Relaxed point defects in Al7Te7Sb3 (R3)

Each is one defect in a periodic cell, named by the atoms that it adds and removes. Nearby atoms may have rearranged, and its site needn't be the most stable one. Unless it was free, the lattice is the bulk crystal's, which may come from another functional.

One Al vacancy (Al27Sb12Te28, charge +1), loosely relaxed in r2SCAN+rVV10:
67
Lattice="-7.3215 -12.6812 0 -14.643 0 0 0 -8.4541 -11.9753" pbc="T T T"
Te -7.264 -12.761 -11.731
Te -14.658 -17.297 -10.943
Te -12.036 -19.898 -10.835
Al -14.612 -8.43 -10.711
Te -18.508 -18.279 -10.637
Al -17.015 -16.077 -10.626
Te -14.011 -12.978 -10.56
Al -12.793 -15.34 -10.499
Al -4.109 -9.749 -10.35
Al -6.198 -17.013 -10.24
Al -11.741 -11.563 -10.146
Te -7.976 -18.834 -9.547
Te -16.299 -10.081 -9.51
Te -12.388 -9.108 -9.47
Sb -5.794 -10.647 -8.506
Te -7.746 -6.178 -8.488
Sb -6.427 -15.067 -8.418
Sb -9.846 -12.236 -8.401
Te -16.701 -15.049 -8.168
Te -12.255 -15.98 -7.994
Al -5.861 -8.169 -7.471
Al -18.959 -16.057 -7.151
Al -14.739 -16.595 -7.114
Al -11.755 -13.531 -7.126
Al -16.932 -9.237 -7.045
Al -14.269 -6.078 -7.03
Al -12.801 -9.951 -6.949
Te -3.583 -6.903 -6.873
Te -11.588 -6.045 -6.767
Te -14.102 -12.281 -6.726
Sb -8.191 -16.445 -6.568
Sb -18.376 -11.449 -6.641
Sb -10.148 -10.019 -6.542
Te -14.686 -8.43 -5.778
Te -7.347 -12.694 -5.618
Te -6.731 -8.556 -4.895
Al -5.546 -10.958 -4.776
Al -6.874 -15.125 -4.667
Te -18.876 -15.299 -4.593
Te -11.08 -14.045 -4.603
Al -9.632 -11.815 -4.646
Al -7.442 -4.172 -4.541
Al -4.42 -7.314 -4.337
Al -13.429 -12.814 -4.192
Al -11.552 -5.28 -4.179
Te -5.092 -4.891 -3.545
Te -9.101 -5.893 -3.419
Te -15.238 -14.531 -3.318
Sb -17.243 -8.186 -2.543
Sb -13.52 -10.862 -2.4
Te -19.551 -11.79 -2.316
Sb -13.102 -6.481 -2.325
Te -15.059 -2.519 -2.168
Te -9.147 -11.014 -2.144
Al -11.418 -12.091 -1.367
Al -7.225 -12.701 -1.299
Al -19.175 -9.402 -1.217
Al -13.227 -4.131 -1.111
Al -5.405 -5.808 -1.023
Al -6.642 -2.021 -0.982
Al -9.611 -5.097 -0.896
Te -3.998 -2.094 -0.932
Te -6.814 -8.065 -0.841
Sb -17.343 -5.957 -0.725
Te -10.934 -2.779 -0.706
Sb -11.028 -7.363 -0.484
Sb -14.597 -12.247 -0.078

One Al vacancy (Al27Sb12Te28, charge +3), loosely relaxed in r2SCAN+rVV10:
67
Lattice="-7.3215 -12.6812 0 -14.643 0 0 0 -8.4541 -11.9753" pbc="T T T"
Te -14.505 -16.904 -11.229
Al -14.702 -8.499 -10.742
Te -18.42 -18.221 -10.563
Te -11.649 -19.607 -10.549
Al -14.296 -19.439 -10.47
Al -12.433 -15.346 -10.49
Te -13.802 -13.043 -10.539
Al -16.886 -16.032 -10.419
Al -6.136 -16.999 -10.28
Al -11.62 -11.501 -10.251
Al -4.191 -9.582 -10.271
Te -7.999 -18.81 -9.699
Te -16.358 -10.225 -9.615
Te -12.382 -9.058 -9.614
Sb -6.468 -14.983 -8.539
Sb -9.701 -12.042 -8.456
Sb -5.728 -10.786 -8.428
Te -11.539 -16 -8.066
Te -8.004 -7.016 -8.084
Te -16.57 -15.396 -7.901
Al -19.007 -15.95 -7.182
Al -11.538 -13.518 -7.195
Al -6.026 -8.426 -7.15
Al -14.451 -6.175 -7.207
Al -12.829 -9.893 -7.127
Al -16.929 -9.4 -7.136
Te -13.949 -12.313 -6.877
Te -3.68 -7.134 -6.835
Te -11.816 -5.964 -6.82
Sb -8.174 -16.383 -6.722
Sb -18.306 -11.63 -6.609
Sb -10.203 -9.936 -6.549
Te -14.744 -8.481 -5.869
Te -7.37 -12.619 -5.586
Te -19.101 -15.247 -4.603
Al -7.092 -15.024 -4.597
Te -11.032 -13.905 -4.594
Al -9.609 -11.676 -4.58
Al -5.398 -11.137 -4.629
Te -6.604 -8.775 -4.577
Al -13.386 -12.685 -4.278
Al -11.672 -5.212 -4.25
Al -4.314 -7.427 -4.237
Te -15.296 -14.446 -3.654
Te -9.139 -5.927 -3.721
Te -4.859 -4.882 -3.599
Al -7.313 -4.2 -3.186
Sb -13.712 -10.752 -2.43
Sb -17.108 -8.124 -2.402
Sb -13.105 -6.525 -2.392
Te -19.548 -11.897 -2.137
Te -9.242 -10.921 -2.085
Te -15.218 -2.565 -2.105
Al -7.355 -12.704 -1.31
Al -11.607 -11.788 -1.157
Al -19.061 -9.442 -1.163
Al -9.734 -5.212 -1.162
Al -5.194 -5.832 -1.076
Al -13.257 -4.172 -1.148
Al -6.995 -1.609 -1.122
Te -6.701 -8.029 -0.868
Te -10.929 -2.831 -0.859
Te -4.342 -1.797 -0.884
Sb -10.976 -7.473 -0.667
Sb -15.587 -12.039 -0.613
Sb -17.26 -5.89 -0.529
Te -7.32 -4.22 -0.289

One Al vacancy (Al27Sb12Te28, charge -1), loosely relaxed in r2SCAN+rVV10:
67
Lattice="-7.3215 -12.6812 0 -14.643 0 0 0 -8.4541 -11.9753" pbc="T T T"
Te -7.308 -12.659 -11.804
Te -14.649 -16.946 -11.651
Al -14.197 -19.371 -10.697
Al -16.948 -16.088 -10.687
Te -14.124 -12.973 -10.68
Al -14.631 -8.44 -10.666
Te -11.552 -19.484 -10.618
Te -18.42 -18.298 -10.632
Al -12.816 -15.335 -10.589
Al -6.092 -17.016 -10.218
Al -4.151 -9.447 -10.191
Al -11.901 -11.626 -10.101
Te -7.885 -18.809 -9.513
Te -16.332 -10.062 -9.458
Te -12.358 -9.093 -9.505
Sb -6.346 -15.057 -8.427
Sb -5.685 -10.669 -8.395
Te -12.262 -16.043 -8.166
Te -16.55 -15.251 -8.191
Te -7.848 -6.78 -8.226
Sb -10.878 -12.678 -7.806
Al -14.574 -16.945 -7.351
Al -18.872 -16.05 -7.176
Al -5.935 -8.318 -7.193
Al -16.92 -9.227 -6.98
Al -14.239 -6.036 -6.995
Te -13.626 -12.344 -6.902
Al -12.752 -9.83 -6.941
Te -3.645 -6.947 -6.791
Te -11.572 -6.033 -6.781
Sb -8.17 -16.399 -6.598
Sb -18.258 -11.488 -6.528
Sb -10.138 -10.127 -6.539
Te -14.673 -8.391 -5.751
Te -7.346 -12.638 -5.634
Al -7.324 -4.24 -4.778
Al -6.875 -15.066 -4.692
Al -5.472 -11.046 -4.681
Te -18.862 -15.231 -4.625
Al -9.668 -11.869 -4.568
Te -6.673 -8.676 -4.643
Te -10.9 -14.134 -4.409
Al -13.162 -12.909 -4.265
Al -4.397 -7.317 -4.243
Al -11.485 -5.202 -4.224
Te -15.122 -14.58 -3.633
Te -9.037 -5.822 -3.507
Te -5.062 -4.876 -3.549
Sb -13.61 -10.905 -2.513
Sb -17.201 -8.113 -2.483
Sb -13.055 -6.399 -2.448
Te -19.576 -11.847 -2.202
Te -15.1 -2.477 -2.194
Te -9.203 -10.934 -2.108
Al -7.329 -12.665 -1.256
Al -11.525 -11.871 -1.19
Al -19.117 -9.416 -1.204
Al -13.239 -4.086 -1.171
Al -6.866 -1.855 -1.091
Al -5.447 -5.742 -1.038
Al -9.593 -5.071 -0.984
Te -6.757 -8.056 -0.796
Sb -15.44 -12.231 -0.675
Sb -17.441 -5.881 -0.653
Te -4.209 -1.843 -0.743
Sb -11.026 -7.283 -0.575
Te -10.932 -2.786 -0.626

One Al vacancy (Al27Sb12Te28, charge -3), loosely relaxed in r2SCAN+rVV10:
67
Lattice="-7.3215 -12.6812 0 -14.643 0 0 0 -8.4541 -11.9753" pbc="T T T"
Te -7.304 -12.69 -11.828
Te -14.637 -16.928 -11.517
Te -11.565 -19.513 -10.577
Te -18.43 -18.257 -10.574
Al -16.963 -16.011 -10.574
Te -13.944 -12.944 -10.586
Al -14.656 -8.46 -10.639
Al -14.251 -19.381 -10.531
Al -12.719 -15.342 -10.542
Al -6.123 -17.013 -10.178
Al -11.69 -11.561 -10.185
Al -4.157 -9.476 -10.171
Te -7.896 -18.836 -9.474
Te -16.342 -10.116 -9.457
Te -12.364 -9.104 -9.496
Sb -6.503 -15.094 -8.36
Sb -9.844 -12.248 -8.389
Sb -5.662 -10.73 -8.362
Te -16.701 -15.11 -8.164
Te -12.282 -16.043 -8.078
Te -7.768 -6.741 -8.076
Al -18.924 -15.977 -7.2
Al -11.731 -13.688 -7.187
Al -5.979 -8.366 -7.18
Al -12.753 -9.984 -6.972
Al -14.238 -6.069 -6.955
Al -16.896 -9.297 -6.944
Te -14.033 -12.287 -6.771
Te -3.621 -7.045 -6.767
Te -11.601 -5.996 -6.782
Sb -8.243 -16.489 -6.486
Sb -18.241 -11.552 -6.487
Sb -10.115 -10.028 -6.539
Te -14.62 -8.456 -5.767
Al -7.317 -4.231 -5.647
Te -7.319 -12.691 -5.548
Te -18.908 -15.245 -4.607
Al -6.894 -15.141 -4.628
Te -11.076 -14.045 -4.597
Al -9.654 -11.837 -4.648
Al -5.438 -11.068 -4.628
Te -6.65 -8.735 -4.599
Al -13.444 -12.809 -4.195
Al -4.383 -7.316 -4.204
Al -11.458 -5.234 -4.201
Te -15.103 -14.696 -3.621
Te -8.999 -5.735 -3.616
Te -5.177 -4.931 -3.636
Sb -13.662 -10.842 -2.401
Sb -17.198 -8.147 -2.447
Sb -13.064 -6.408 -2.421
Te -19.582 -11.849 -2.13
Te -9.254 -11.009 -2.141
Te -15.124 -2.505 -2.124
Al -7.341 -12.682 -1.234
Al -11.583 -11.865 -1.137
Al -19.119 -9.405 -1.142
Al -5.446 -5.74 -1.131
Al -9.551 -5.073 -1.117
Al -13.214 -4.102 -1.141
Al -6.92 -1.874 -1.119
Te -6.769 -8.07 -0.764
Te -10.915 -2.766 -0.755
Te -4.241 -1.842 -0.753
Sb -15.443 -12.23 -0.581
Sb -10.989 -7.268 -0.592
Sb -17.446 -5.908 -0.649

One Al vacancy (Al27Sb12Te28, charge +2, atomic moments summing to 1.6 μB), relaxed in r2SCAN+rVV10:
67
Lattice="-7.3215 -12.6812 0 -14.643 0 0 0 -8.4541 -11.9753" pbc="T T T"
Te -14.658 -16.917 -11.049
Al -14.641 -8.454 -10.723
Te -11.675 -19.598 -10.53
Al -14.344 -19.496 -10.461
Te -18.454 -18.107 -10.523
Al -17.034 -15.846 -10.488
Al -12.581 -15.344 -10.482
Te -13.816 -12.98 -10.541
Al -6.208 -16.95 -10.248
Al -11.594 -11.508 -10.25
Al -4.164 -9.576 -10.243
Te -12.287 -9.026 -9.658
Te -7.985 -18.814 -9.642
Te -16.307 -10.198 -9.635
Sb -6.68 -15.014 -8.454
Sb -9.677 -12.111 -8.474
Sb -5.622 -10.958 -8.464
Te -11.807 -15.997 -8.063
Te -16.888 -14.822 -8.065
Te -7.973 -7.2 -8.043
Al -19.126 -15.868 -7.198
Al -11.532 -13.547 -7.196
Al -12.712 -9.844 -7.156
Al -5.955 -8.631 -7.195
Al -16.783 -9.398 -7.146
Al -14.366 -6.094 -7.148
Te -11.724 -5.884 -6.853
Te -13.875 -12.227 -6.85
Te -3.655 -7.224 -6.848
Sb -8.31 -16.481 -6.574
Sb -18.197 -11.62 -6.576
Sb -10.085 -9.969 -6.597
Te -14.619 -8.45 -5.882
Te -7.324 -12.694 -5.565
Te -19.068 -15.257 -4.588
Al -7.073 -15.13 -4.589
Te -11.016 -13.888 -4.582
Al -9.548 -11.693 -4.589
Al -5.354 -11.252 -4.583
Te -6.546 -8.887 -4.592
Al -13.36 -12.655 -4.252
Al -4.303 -7.48 -4.262
Al -11.629 -5.219 -4.258
Te -15.251 -14.461 -3.679
Te -9.132 -5.986 -3.694
Te -4.904 -4.925 -3.735
Al -7.319 -4.232 -3.16
Sb -13.711 -10.736 -2.391
Sb -17.092 -8.162 -2.436
Sb -13.154 -6.471 -2.424
Te -19.508 -11.905 -2.075
Te -9.247 -10.921 -2.082
Te -15.202 -2.523 -2.077
Al -7.337 -12.675 -1.29
Al -5.178 -5.827 -1.182
Al -9.777 -5.283 -1.154
Al -11.614 -11.796 -1.141
Al -19.047 -9.419 -1.145
Al -13.263 -4.138 -1.149
Al -6.998 -1.591 -1.138
Te -6.691 -8.013 -0.878
Te -10.897 -2.866 -0.863
Te -4.344 -1.805 -0.863
Sb -17.241 -5.851 -0.689
Sb -15.602 -12.044 -0.612
Sb -11.102 -7.494 -0.649
Te -7.313 -4.244 -0.351

One Al vacancy (Al27Sb12Te28, charge -2, atomic moments summing to 0.4 μB), loosely relaxed in r2SCAN+rVV10:
67
Lattice="-7.3215 -12.6812 0 -14.643 0 0 0 -8.4541 -11.9753" pbc="T T T"
Te -7.309 -12.69 -11.844
Te -14.647 -16.92 -11.517
Al -14.657 -8.458 -10.662
Te -11.58 -19.515 -10.582
Te -18.435 -18.246 -10.582
Te -13.935 -12.948 -10.589
Al -14.26 -19.361 -10.505
Al -16.96 -16.01 -10.539
Al -12.732 -15.35 -10.516
Al -6.137 -17.008 -10.195
Al -11.681 -11.554 -10.198
Al -4.158 -9.483 -10.186
Te -7.907 -18.834 -9.5
Te -16.339 -10.123 -9.491
Te -12.36 -9.096 -9.525
Sb -6.511 -15.083 -8.384
Sb -9.827 -12.235 -8.407
Sb -5.663 -10.748 -8.384
Te -12.288 -16.041 -8.055
Te -16.644 -15.187 -8.108
Te -7.758 -6.716 -8.045
Al -18.93 -15.973 -7.223
Al -11.717 -13.678 -7.211
Al -5.979 -8.378 -7.209
Al -12.739 -9.96 -6.997
Al -16.883 -9.321 -6.973
Al -14.263 -6.068 -6.978
Te -14.023 -12.27 -6.802
Te -3.612 -7.063 -6.8
Te -11.62 -6 -6.809
Sb -10.1 -10.012 -6.564
Sb -8.254 -16.479 -6.514
Sb -18.236 -11.572 -6.516
Te -14.621 -8.457 -5.79
Te -7.32 -12.691 -5.555
Al -7.307 -4.231 -4.998
Al -9.646 -11.807 -4.66
Te -18.92 -15.249 -4.623
Al -6.915 -15.146 -4.64
Te -11.073 -14.021 -4.61
Al -5.418 -11.088 -4.642
Te -6.634 -8.745 -4.617
Al -4.361 -7.37 -4.255
Al -13.414 -12.769 -4.243
Al -11.504 -5.223 -4.249
Te -15.164 -14.619 -3.617
Te -9.033 -5.828 -3.611
Te -5.058 -4.919 -3.631
Sb -13.694 -10.847 -2.404
Sb -17.19 -8.124 -2.445
Sb -13.047 -6.426 -2.428
Te -19.574 -11.854 -2.139
Te -9.26 -10.998 -2.146
Te -15.129 -2.508 -2.132
Al -7.343 -12.678 -1.252
Al -19.111 -9.41 -1.155
Al -13.224 -4.112 -1.151
Al -11.592 -11.85 -1.147
Al -5.452 -5.761 -1.094
Al -9.571 -5.072 -1.08
Al -6.911 -1.86 -1.082
Te -6.774 -8.074 -0.797
Te -10.918 -2.772 -0.786
Te -4.246 -1.837 -0.784
Sb -15.462 -12.229 -0.563
Sb -10.987 -7.284 -0.578
Sb -17.459 -5.889 -0.631

One Sb vacancy (Al28Sb11Te28, charge +1), relaxed in r2SCAN+rVV10:
67
Lattice="-7.3215 -12.6812 0 -14.643 0 0 0 -8.4541 -11.9753" pbc="T T T"
Te -7.37 -12.74 -11.671
Te -14.626 -16.99 -11.564
Al -14.459 -8.373 -10.801
Te -18.406 -18.413 -10.683
Al -14.216 -19.424 -10.627
Al -16.96 -16.185 -10.636
Al -12.812 -15.298 -10.647
Te -14.038 -12.945 -10.619
Te -11.568 -19.633 -10.482
Al -6.034 -17.061 -10.226
Al -11.76 -11.601 -10.197
Al -4.028 -9.578 -10.064
Te -7.84 -18.838 -9.539
Te -16.154 -10.007 -9.547
Te -12.324 -9.14 -9.467
Sb -6.241 -15.093 -8.446
Sb -9.942 -12.369 -8.411
Te -12.264 -16.087 -8.181
Te -16.54 -15.366 -8.142
Te -7.725 -6.87 -8.111
Sb -4.518 -10.493 -7.454
Al -14.612 -17.006 -7.219
Al -18.861 -16.182 -7.153
Al -2.288 -8.953 -7.201
Al -11.841 -13.683 -7.121
Al -12.822 -10.037 -6.97
Al -5.656 -8.096 -6.976
Al -14.2 -6.111 -7.008
Sb -8.096 -16.431 -6.656
Te -14.137 -12.351 -6.711
Te -11.545 -6.152 -6.745
Sb -10.17 -10.135 -6.568
Te -3.475 -6.602 -6.616
Te -14.702 -8.485 -5.786
Te -7.388 -12.72 -5.734
Al -5.732 -10.91 -4.898
Al -6.84 -15.134 -4.7
Al -9.693 -11.904 -4.656
Te -18.845 -15.288 -4.636
Te -11.1 -14.142 -4.582
Al -7.325 -4.278 -4.645
Te -6.639 -8.486 -4.529
Al -13.417 -12.862 -4.168
Al -11.495 -5.264 -4.203
Al -4.273 -7.214 -4.116
Te -15.207 -14.657 -3.469
Te -9.054 -5.875 -3.445
Te -5.067 -4.831 -3.387
Te -19.483 -11.767 -2.533
Sb -17.097 -8.042 -2.387
Sb -13.072 -6.461 -2.42
Sb -13.622 -10.926 -2.343
Te -9.251 -11.081 -2.156
Te -15.113 -2.482 -2.219
Al -7.176 -12.66 -1.408
Al -19.062 -9.419 -1.258
Al -13.266 -4.122 -1.182
Al -11.543 -11.985 -1.079
Al -5.482 -5.794 -0.916
Al -9.624 -5.07 -0.947
Al -6.972 -1.932 -0.936
Te -6.742 -8.139 -0.792
Te -10.974 -2.769 -0.759
Sb -15.502 -12.265 -0.576
Sb -11.005 -7.317 -0.558
Te -4.299 -1.973 -0.595
Sb -17.467 -5.885 -0.497

One Sb vacancy (Al28Sb11Te28, charge -1), relaxed in r2SCAN+rVV10:
67
Lattice="-7.3215 -12.6812 0 -14.643 0 0 0 -8.4541 -11.9753" pbc="T T T"
Te -7.327 -12.671 -11.784
Te -14.698 -16.858 -11.659
Al -17.02 -16.046 -10.711
Al -12.841 -15.26 -10.678
Te -14.046 -12.885 -10.651
Te -11.534 -19.273 -10.632
Al -14.221 -19.247 -10.599
Te -18.433 -18.286 -10.606
Al -14.861 -8.541 -10.599
Al -6.127 -17.055 -10.229
Al -11.758 -11.558 -10.241
Al -4.397 -9.15 -9.836
Te -12.487 -9.127 -9.554
Te -7.877 -18.857 -9.448
Te -16.54 -10.089 -9.287
Sb -9.907 -12.388 -8.508
Sb -6.385 -15.102 -8.43
Te -16.603 -15.134 -8.252
Te -12.324 -16.057 -8.197
Te -7.746 -6.702 -8.171
Al -14.759 -16.931 -7.348
Al -5.03 -9.333 -7.262
Al -18.872 -16.03 -7.204
Al -11.812 -13.663 -7.182
Al -12.709 -10.001 -7.025
Al -14.133 -6.073 -6.97
Te -14.068 -12.286 -6.77
Te -3.481 -7.048 -6.799
Te -11.473 -6.009 -6.807
Sb -10.063 -10.132 -6.712
Al -16.685 -9.266 -6.711
Sb -8.119 -16.471 -6.542
Sb -18.115 -11.42 -6.219
Te -7.212 -12.65 -5.662
Te -14.399 -8.416 -5.671
Te -6.621 -8.786 -5.04
Al -9.587 -11.877 -4.758
Al -7.384 -4.202 -4.771
Al -6.825 -15.078 -4.692
Te -18.818 -15.235 -4.647
Te -11.071 -14.076 -4.635
Al -5.41 -11.07 -4.497
Al -4.458 -7.368 -4.356
Al -13.395 -12.795 -4.215
Al -11.453 -5.209 -4.243
Te -5.116 -4.923 -3.61
Te -15.159 -14.599 -3.491
Te -9.017 -5.872 -3.508
Sb -17.313 -8.158 -2.517
Sb -13.063 -6.382 -2.466
Sb -13.681 -10.851 -2.421
Te -9.305 -11.015 -2.246
Te -15.174 -2.501 -2.235
Te -19.715 -11.886 -2.01
Al -7.504 -12.709 -1.199
Al -19.192 -9.422 -1.156
Al -13.27 -4.062 -1.208
Al -11.597 -11.817 -1.112
Al -5.52 -5.767 -1.085
Al -9.596 -5.029 -1.017
Al -6.914 -1.805 -0.96
Te -6.846 -8.082 -0.803
Te -10.957 -2.739 -0.803
Sb -17.521 -5.891 -0.712
Sb -15.479 -12.163 -0.562
Sb -11.017 -7.248 -0.6
Te -4.299 -1.745 -0.448

One Sb vacancy (Al28Sb11Te28, charge -3), relaxed in r2SCAN+rVV10:
67
Lattice="-7.3215 -12.6812 0 -14.643 0 0 0 -8.4541 -11.9753" pbc="T T T"
Te -14.675 -16.852 -11.718
Te -7.237 -12.69 -11.675
Al -6.258 -10.067 -11.689
Te -11.61 -19.531 -10.664
Al -14.261 -19.275 -10.698
Al -16.987 -16.046 -10.73
Al -12.823 -15.253 -10.736
Te -14.034 -12.873 -10.706
Te -18.431 -18.277 -10.594
Al -15.104 -8.608 -10.582
Al -11.77 -11.505 -10.301
Al -6.147 -17.065 -10.244
Al -4.93 -9.313 -9.596
Te -12.651 -9.128 -9.6
Te -7.931 -18.853 -9.468
Te -2.183 -10.124 -9.289
Sb -9.9 -12.317 -8.594
Sb -6.385 -15.109 -8.446
Te -12.297 -16.056 -8.276
Te -16.576 -15.138 -8.273
Te -7.751 -6.721 -8.236
Al -14.717 -16.975 -7.385
Al -11.804 -13.629 -7.293
Al -18.854 -16.014 -7.231
Al -12.736 -10.025 -7.07
Al -5.042 -9.282 -7.035
Al -14.153 -6.069 -6.998
Te -14.06 -12.296 -6.809
Sb -10.087 -10.107 -6.752
Te -11.483 -5.989 -6.818
Al -16.729 -9.246 -6.737
Te -3.454 -6.977 -6.69
Sb -8.128 -16.46 -6.564
Sb -18.062 -11.387 -6.016
Te -7.199 -12.596 -5.664
Te -14.412 -8.419 -5.722
Te -6.641 -8.752 -4.854
Te -11.058 -14.097 -4.794
Al -9.617 -11.875 -4.799
Al -7.387 -4.106 -4.823
Te -18.817 -15.199 -4.684
Al -6.816 -15.048 -4.74
Al -5.42 -11.048 -4.389
Al -4.453 -7.32 -4.283
Al -11.425 -5.167 -4.257
Al -13.432 -12.925 -4.207
Te -15.264 -14.605 -3.589
Te -5.138 -4.889 -3.597
Te -8.991 -5.817 -3.541
Sb -13.655 -10.914 -2.485
Sb -17.313 -8.188 -2.497
Sb -12.999 -6.368 -2.479
Te -9.329 -10.973 -2.3
Te -15.116 -2.514 -2.279
Te -19.801 -11.898 -1.904
Al -7.639 -12.715 -1.181
Al -11.598 -11.981 -1.208
Al -13.196 -4.04 -1.241
Al -19.208 -9.422 -1.139
Al -5.498 -5.702 -1.067
Te -4.057 -1.875 -1.102
Al -9.479 -4.938 -1.027
Te -6.833 -8.045 -0.808
Te -10.908 -2.687 -0.839
Sb -17.497 -5.899 -0.724
Sb -15.319 -12.375 -0.608
Sb -10.937 -7.179 -0.606

One Sb vacancy (Al28Sb11Te28, charge -2, atomic moments summing to 0.4 μB), loosely relaxed in r2SCAN+rVV10:
67
Lattice="-7.3215 -12.6812 0 -14.643 0 0 0 -8.4541 -11.9753" pbc="T T T"
Al -6.412 -10.115 -11.854
Te -14.671 -16.854 -11.7
Te -7.239 -12.71 -11.654
Te -11.563 -19.442 -10.672
Al -16.99 -16.059 -10.727
Al -12.83 -15.244 -10.706
Te -14.058 -12.876 -10.687
Al -14.222 -19.242 -10.641
Te -18.424 -18.295 -10.621
Al -15.019 -8.578 -10.609
Al -11.786 -11.528 -10.271
Al -6.133 -17.075 -10.245
Al -4.737 -9.303 -9.828
Te -12.616 -9.134 -9.569
Te -7.915 -18.856 -9.465
Te -2.087 -10.116 -9.316
Sb -9.931 -12.349 -8.547
Sb -6.382 -15.125 -8.443
Te -16.583 -15.166 -8.265
Te -12.302 -16.055 -8.243
Te -7.724 -6.729 -8.198
Al -14.719 -16.965 -7.354
Al -18.859 -16.037 -7.219
Al -11.831 -13.646 -7.228
Al -5.099 -9.267 -7.149
Al -12.757 -10.028 -7.042
Al -14.142 -6.075 -6.991
Te -14.096 -12.305 -6.784
Al -16.743 -9.246 -6.763
Te -3.518 -7.008 -6.779
Te -11.474 -6.013 -6.804
Sb -10.104 -10.111 -6.738
Sb -8.13 -16.474 -6.564
Sb -18.147 -11.389 -6.17
Te -7.234 -12.623 -5.68
Te -14.447 -8.42 -5.706
Te -6.659 -8.752 -4.923
Al -9.63 -11.874 -4.79
Al -7.397 -4.1 -4.79
Te -18.809 -15.205 -4.675
Al -6.811 -15.065 -4.744
Te -11.079 -14.091 -4.71
Al -5.454 -11.055 -4.463
Al -4.469 -7.326 -4.325
Al -13.465 -12.903 -4.201
Al -11.423 -5.176 -4.246
Te -5.131 -4.892 -3.601
Te -15.228 -14.616 -3.49
Te -8.989 -5.822 -3.514
Sb -13.656 -10.908 -2.452
Sb -17.312 -8.173 -2.529
Sb -13.003 -6.371 -2.466
Te -9.299 -10.967 -2.298
Te -15.115 -2.503 -2.28
Te -19.752 -11.884 -1.981
Al -7.568 -12.702 -1.211
Al -11.562 -11.909 -1.193
Al -19.2 -9.414 -1.164
Al -13.213 -4.045 -1.223
Al -5.488 -5.723 -1.076
Al -9.509 -4.943 -1.015
Te -4.014 -1.832 -0.878
Te -6.831 -8.05 -0.811
Te -10.923 -2.688 -0.807
Sb -17.488 -5.907 -0.727
Sb -15.35 -12.3 -0.555
Sb -10.95 -7.182 -0.58

One Te vacancy (Al28Sb12Te27, charge +2), relaxed in r2SCAN+rVV10:
67
Lattice="-7.3215 -12.6812 0 -14.643 0 0 0 -8.4541 -11.9753" pbc="T T T"
Te -7.308 -12.691 -11.761
Te -14.64 -16.918 -11.532
Al -16.978 -16.062 -10.651
Al -14.651 -8.458 -10.658
Te -11.554 -19.53 -10.578
Al -14.206 -19.367 -10.63
Te -18.457 -18.264 -10.578
Al -12.748 -15.298 -10.644
Te -13.931 -12.919 -10.582
Al -6.166 -17.038 -10.303
Al -11.685 -11.505 -10.305
Al -4.116 -9.501 -10.301
Te -12.314 -9.05 -9.552
Te -7.963 -18.82 -9.536
Te -16.323 -10.178 -9.527
Sb -6.349 -15.172 -8.364
Sb -9.964 -12.321 -8.396
Sb -5.669 -10.578 -8.38
Te -12.258 -16.072 -8.142
Te -16.584 -15.227 -8.147
Te -7.802 -6.722 -8.129
Al -12.219 -10.589 -7.405
Al -3.057 -9.459 -7.388
Al -13.978 -5.315 -7.388
Al -14.661 -16.896 -7.226
Al -18.824 -16.149 -7.1
Al -11.896 -13.674 -7.101
Al -5.891 -8.221 -7.097
Te -14.152 -12.208 -6.694
Te -3.497 -6.98 -6.685
Te -11.601 -6.159 -6.689
Sb -9.849 -10.03 -6.568
Sb -8.352 -16.28 -6.502
Sb -18.37 -11.781 -6.523
Te -7.318 -12.704 -5.566
Al -7.33 -4.224 -4.671
Te -18.894 -15.299 -4.592
Al -6.896 -15.107 -4.598
Te -11.12 -14.02 -4.589
Al -9.61 -11.844 -4.626
Al -5.464 -11.105 -4.615
Te -6.609 -8.713 -4.593
Al -13.445 -12.761 -4.144
Al -4.343 -7.339 -4.146
Al -11.491 -5.265 -4.142
Te -15.226 -14.595 -3.52
Te -9.016 -5.899 -3.513
Te -5.031 -4.873 -3.54
Sb -13.727 -10.805 -2.376
Sb -17.138 -8.1 -2.408
Sb -13.065 -6.483 -2.393
Te -19.562 -11.855 -2.14
Te -9.253 -10.994 -2.145
Te -15.136 -2.517 -2.124
Al -7.335 -12.681 -1.251
Al -11.599 -11.837 -1.17
Al -19.091 -9.403 -1.174
Al -13.229 -4.133 -1.169
Al -5.423 -5.725 -1.015
Al -9.556 -5.107 -0.996
Al -6.952 -1.855 -0.997
Te -6.761 -8.044 -0.846
Te -10.898 -2.792 -0.837
Te -4.277 -1.846 -0.84
Sb -15.513 -12.216 -0.557
Sb -10.966 -7.335 -0.572
Sb -17.421 -5.848 -0.603
